Relaxed point defects in Mg4Cu (I4/m)

Each is one defect in a periodic cell, named by the atoms that it adds and removes. Nearby atoms may have rearranged, and its site needn't be the most stable one. Unless it was free, the lattice is the bulk crystal's, which may come from another functional.

One interstitial N atom (Cu10Mg40N), relaxed in r2SCAN with the lattice free:
51
Lattice="3.8542 3.727 -8.0075 0.0001 0 -16.015 -8.1163 7.8732 -0.0001" pbc="T T T"
Cu -0.284 7.504 -22.499
Mg -3.608 9.503 -22.371
Mg 0.437 5.495 -20.788
Mg -2.334 7.1 -20.778
Mg 1.813 3.233 -19.172
Cu -0.22 7.641 -19.21
Mg -3.601 9.494 -19.215
Mg -0.592 2.144 -17.608
Mg 0.349 5.496 -17.608
Mg -2.339 7.055 -17.608
Mg -6.021 8.458 -17.609
Mg 1.813 3.233 -16.045
Mg -2.057 4.407 -16.045
Mg -4.759 6.019 -16.002
Cu -0.221 7.641 -16.007
Mg -3.601 9.494 -16.002
Mg -0.68 2.145 -14.429
Mg 0.437 5.495 -14.429
Mg -2.334 7.1 -14.438
Mg -6.026 8.412 -14.439
Mg 1.816 3.143 -12.894
Mg -2.06 4.496 -12.894
Mg -4.752 6.01 -12.846
Mg -3.608 9.503 -12.846
Cu 0.04 0.136 -12.718
Cu -0.284 7.504 -12.718
Cu 3.831 3.725 -11.203
Mg -2.435 7.089 -11.213
Mg -5.925 8.424 -11.213
Mg -0.633 2.303 -11.088
Mg 0.389 5.337 -11.088
Mg 1.824 3.128 -9.601
N -0.122 3.82 -9.601
Mg -2.068 4.511 -9.601
Mg -4.786 6.017 -9.601
Cu -0.353 7.61 -9.601
Cu -8.007 7.903 -9.601
Mg -3.574 9.496 -9.601
Mg -0.633 2.303 -8.114
Mg 0.389 5.337 -8.114
Cu 3.831 3.725 -7.999
Mg -2.435 7.089 -7.989
Mg -5.925 8.424 -7.989
Cu 0.04 0.136 -6.484
Mg -4.752 6.01 -6.356
Mg 1.816 3.143 -6.308
Mg -2.06 4.496 -6.308
Mg -0.68 2.145 -4.773
Mg -6.026 8.412 -4.764
Mg -2.057 4.407 -3.157
Mg -4.759 6.019 -3.2
